Relaxed crystal structures

AlSbSiO6 (P312), relaxed in r2SCAN+rVV10:
{"group": "P312", "cell": {"a": 4.795, "c": 4.207}, "sites": [["Al", "1a", 0, 0, 0], ["Sb", "1d", "1/3", "2/3", 0.5], ["Si", "1f", "2/3", "1/3", 0.5], ["O", "6l", 0.3527, 0.026, 0.2595]]}

AlSbSiO6 (P42nm), relaxed in r2SCAN+rVV10:
{"group": "P4_2nm", "cell": {"a": 4.403, "c": 8.611}, "sites": [["Sb", "2a", 0, 0, 0], ["Al", "2a", 0, 0, 0.3331], ["Si", "2a", 0, 0, 0.6651], ["O", "4c", 0.3167, 0.3167, 0.0065], ["O", "4c", 0.3061, 0.3061, 0.3195], ["O", "4c", 0.2916, 0.2916, 0.6712]]}

AlSbSiO6 (P3), relaxed in r2SCAN+rVV10:
{"group": "P3", "cell": {"a": 4.873, "c": 30.191}, "sites": [["O", "3d", 0.3117, 0.9689, 0], ["Sb", "1a", 0, 0, 0.0343], ["O", "3d", 0.6678, 0.0139, 0.0762], ["Al", "1c", "2/3", "1/3", 0.111], ["Sb", "1b", "1/3", "2/3", 0.1112], ["O", "3d", 0.3421, 0.0126, 0.1458], ["Sb", "1a", 0, 0, 0.1879], ["O", "3d", 0.6539, -0.0011, 0.2203], ["Al", "1b", "1/3", "2/3", 0.2544], ["Al", "1c", "2/3", "1/3", 0.2539], ["O", "3d", 0.3457, 0.0011, 0.2879], ["Sb", "1a", 0, 0, 0.3204], ["O", "3d", 0.657, 0.9874, 0.3624], ["Al", "1b", "1/3", "2/3", 0.3971], ["Sb", "1c", "2/3", "1/3", 0.3971], ["O", "3d", 0.3298, 0.9873, 0.4317], ["Sb", "1a", 0, 0, 0.4738], ["O", "3d", 0.6531, 0.0009, 0.5062], ["Al", "1b", "1/3", "2/3", 0.5406], ["Al", "1c", "2/3", "1/3", 0.5409], ["O", "3d", 0.3238, -0.0002, 0.5736], ["Si", "1a", 0, 0, 0.5912], ["O", "1a", 0, 0, 0.644], ["Si", "1a", 0, 0, 0.6971], ["O", "3d", 0.3334, 0.2814, 0.7152], ["Si", "1c", "2/3", "1/3", 0.7335], ["O", "1c", "2/3", "1/3", 0.7865], ["Si", "1c", "2/3", "1/3", 0.8396], ["O", "3d", 0.6148, 0.6149, 0.8577], ["Si", "1b", "1/3", "2/3", 0.8759], ["O", "1b", "1/3", "2/3", 0.929], ["Si", "1b", "1/3", "2/3", 0.9818]]}

AlSbSiO6 (Pna21), relaxed in r2SCAN+rVV10:
{"group": "Pna2_1", "cell": {"a": 9.013, "b": 4.748, "c": 8.697}, "sites": [["Al", "4a", 0.1461, 0.8982, 0.08], ["Sb", "4a", 0.1476, 0.8973, 0.4319], ["Si", "4a", 0.9487, 0.3987, 0.2551], ["O", "4a", 0.5269, 0.7857, 0.2546], ["O", "4a", 0.7661, 0.4496, 0.2496], ["O", "4a", 1.0001, 0.209, 0.1044], ["O", "4a", 0.9945, 0.2167, 0.4109], ["O", "4a", 0.7419, 0.9208, 0.0811], ["O", "4a", 0.7509, 0.9392, 0.4346]]}

AlSbSiO6 (P212121), relaxed in r2SCAN+rVV10:
{"group": "P2_12_12_1", "cell": {"a": 4.544, "b": 6.057, "c": 13.222}, "sites": [["Sb", "4a", 0.8632, 0.1183, 0.0844], ["Al", "4a", 0.861, 0.6281, 0.0824], ["Si", "4a", 0.3276, 0.3833, 0.2072], ["O", "4a", 0.1949, 0.147, 0.1728], ["O", "4a", 0.1673, 0.5977, 0.1692], ["O", "4a", 0.6618, 0.379, 0.1546], ["O", "4a", 0.6888, 0.8715, 0.1659], ["O", "4a", 0.5115, 0.1197, 0.9946], ["O", "4a", 0.5298, 0.6321, 0.9889]]}

AlSbSiO6 (Pnc2), relaxed in r2SCAN+rVV10:
{"group": "Pnc2", "cell": {"a": 4.773, "b": 4.318, "c": 15.941}, "sites": [["Sb", "2a", 0, 0, 0.055], ["Si", "2a", 0, 0, 0.3889], ["Al", "2a", 0, 0, 0.7232], ["Al", "2b", 0.5, 0, 0.9498], ["Sb", "2b", 0.5, 0, 0.2846], ["Si", "2b", 0.5, 0, 0.6192], ["O", "4c", 0.1879, 0.2794, 0.1336], ["O", "4c", 0.1657, 0.2556, 0.4607], ["O", "4c", 0.1536, 0.2687, 0.8019], ["O", "4c", 0.3107, 0.7272, 0.8782], ["O", "4c", 0.3302, 0.7193, 0.2034], ["O", "4c", 0.3495, 0.7458, 0.5444]]}

AlSbSiO6 (P312), relaxed in r2SCAN+rVV10:
{"group": "P312", "cell": {"a": 4.7, "c": 4.257}, "sites": [["Sb", "1a", 0, 0, 0], ["Al", "1d", "1/3", "2/3", 0.5], ["Si", "1f", "2/3", "1/3", 0.5], ["O", "6l", 0.356, 0.0129, 0.268]]}

AlSbSiO6 (P321), relaxed in r2SCAN+rVV10:
{"group": "P321", "cell": {"a": 8.127, "c": 4.27}, "sites": [["Al", "1a", 0, 0, 0], ["Al", "2d", "1/3", "2/3", 0.5048], ["Sb", "3e", 0.3529, 0, 0], ["Si", "3f", 0.6889, 0, 0.5], ["O", "6g", 0.1079, 0.8872, 0.7554], ["O", "6g", 0.4214, 0.5321, 0.7328], ["O", "6g", 0.214, 0.7739, 0.2801]]}

AlSbSiO6 (P3), relaxed in r2SCAN+rVV10:
{"group": "P3", "cell": {"a": 4.908, "c": 26.083}, "sites": [["O", "3d", 0.3087, 0.9654, 0], ["Sb", "1a", 0, 0, 0.0393], ["O", "3d", 0.6678, 0.014, 0.0878], ["Al", "1c", "2/3", "1/3", 0.1277], ["Sb", "1b", "1/3", "2/3", 0.1278], ["O", "3d", 0.3423, 0.0119, 0.1678], ["Sb", "1a", 0, 0, 0.216], ["O", "3d", 0.655, 0.9988, 0.2535], ["Al", "1b", "1/3", "2/3", 0.2926], ["Al", "1c", "2/3", "1/3", 0.2919], ["O", "3d", 0.3463, 0.0013, 0.3314], ["Sb", "1a", 0, 0, 0.3683], ["O", "3d", 0.6605, 0.9869, 0.4175], ["Al", "1b", "1/3", "2/3", 0.4578], ["Sb", "1c", "2/3", "1/3", 0.4568], ["O", "3d", 0.3384, 0.9899, 0.4978], ["Al", "1a", 0, 0, 0.5243], ["O", "1a", 0, 0, 0.5882], ["Si", "1a", 0, 0, 0.6494], ["O", "3d", 0.3332, 0.2761, 0.6709], ["Si", "1c", "2/3", "1/3", 0.6917], ["O", "1c", "2/3", "1/3", 0.7532], ["Si", "1c", "2/3", "1/3", 0.8145], ["O", "3d", 0.6098, 0.6095, 0.8356], ["Si", "1b", "1/3", "2/3", 0.8563], ["O", "1b", "1/3", "2/3", 0.9178], ["Si", "1b", "1/3", "2/3", 0.9789]]}

AlSbSiO6 (P3), relaxed in r2SCAN:
{"group": "P3", "cell": {"a": 4.886, "c": 30.247}, "sites": [["O", "3d", 0.309, 0.9665, 0], ["Sb", "1a", 0, 0, 0.0344], ["O", "3d", 0.6675, 0.0138, 0.0763], ["Al", "1c", "2/3", "1/3", 0.1111], ["Sb", "1b", "1/3", "2/3", 0.1113], ["O", "3d", 0.342, 0.0123, 0.1458], ["Sb", "1a", 0, 0, 0.188], ["O", "3d", 0.6544, -0.0011, 0.2204], ["Al", "1b", "1/3", "2/3", 0.2545], ["Al", "1c", "2/3", "1/3", 0.254], ["O", "3d", 0.3452, 0.0011, 0.288], ["Sb", "1a", 0, 0, 0.3205], ["O", "3d", 0.657, 0.9877, 0.3626], ["Al", "1b", "1/3", "2/3", 0.3972], ["Sb", "1c", "2/3", "1/3", 0.3973], ["O", "3d", 0.33, 0.9875, 0.4319], ["Sb", "1a", 0, 0, 0.474], ["O", "3d", 0.6536, 0.0008, 0.5064], ["Al", "1b", "1/3", "2/3", 0.5408], ["Al", "1c", "2/3", "1/3", 0.5411], ["O", "3d", 0.3233, -0.0002, 0.5738], ["Si", "1a", 0, 0, 0.5913], ["O", "1a", 0, 0, 0.6441], ["Si", "1a", 0, 0, 0.6971], ["O", "3d", 0.3334, 0.2785, 0.7153], ["Si", "1c", "2/3", "1/3", 0.7336], ["O", "1c", "2/3", "1/3", 0.7866], ["Si", "1c", "2/3", "1/3", 0.8396], ["O", "3d", 0.6118, 0.612, 0.8577], ["Si", "1b", "1/3", "2/3", 0.876], ["O", "1b", "1/3", "2/3", 0.929], ["Si", "1b", "1/3", "2/3", 0.9818]]}

AlSbSiO6 (P321), relaxed in r2SCAN+rVV10:
{"group": "P321", "cell": {"a": 8.09, "c": 4.354}, "sites": [["Al", "3e", 0.3036, 0, 0], ["Sb", "3f", 0.6418, 0, 0.5], ["Si", "1b", 0, 0, 0.5], ["Si", "2d", "1/3", "2/3", 0.0068], ["O", "6g", 0.0994, 0.8893, 0.2736], ["O", "6g", 0.1232, 0.5403, 0.2336], ["O", "6g", 0.2242, 0.7699, 0.7858]]}
